Relaxed surfaces of Mo2AlB2 (Cmmm)

Miller indices refer to the conventional cell with roughly a = 3.1 Å, b = 11.5 Å, c = 3.1 Å. A slab's termination, or an adsorbate's site, needn't be the most stable one. Unless it was free, the lattice is the bulk crystal's, which may come from another functional.

A (010) slab with N added as an adsorbate (Al8B16Mo16N), relaxed in RPBE with the first 30 atoms held:
41
Lattice="6.1832 0 0 0 6.3159 0 0 0 26.1965" pbc="T T F"
Al 0 0 6.156
Al 3.092 0 6.156
Mo 1.546 1.591 7.732
Mo 4.637 1.591 7.732
Mo 1.546 4.725 7.732
Mo 4.637 4.725 7.732
B 0 3.158 8.44
B 3.092 3.158 8.44
B 0 0 8.456
B 3.092 0 8.456
B 1.546 0 9.411
B 4.637 0 9.411
B 1.546 3.158 9.462
B 4.637 3.158 9.462
Mo 0 1.58 10.173
Mo 3.092 1.58 10.173
Mo 0 4.736 10.173
Mo 3.092 4.736 10.173
Al 1.546 0 11.841
Al 4.637 0 11.841
Al 1.546 3.158 11.855
Al 4.637 3.158 11.855
Mo 0 1.578 13.523
Mo 3.092 1.578 13.523
Mo 0 4.738 13.523
Mo 3.092 4.738 13.523
B 1.546 0 14.235
B 4.637 0 14.235
B 1.546 3.158 14.285
B 4.637 3.158 14.285
B 3.113 3.158 15.23
B 6.161 3.158 15.23
B 0.037 0 15.266
B 3.055 0 15.266
Mo 4.637 1.549 15.937
Mo 4.637 4.766 15.937
Mo 1.546 1.631 16.003
Mo 1.546 4.685 16.003
Al 3.351 3.158 17.595
Al 5.928 3.157 17.593
N 1.548 3.158 17.679
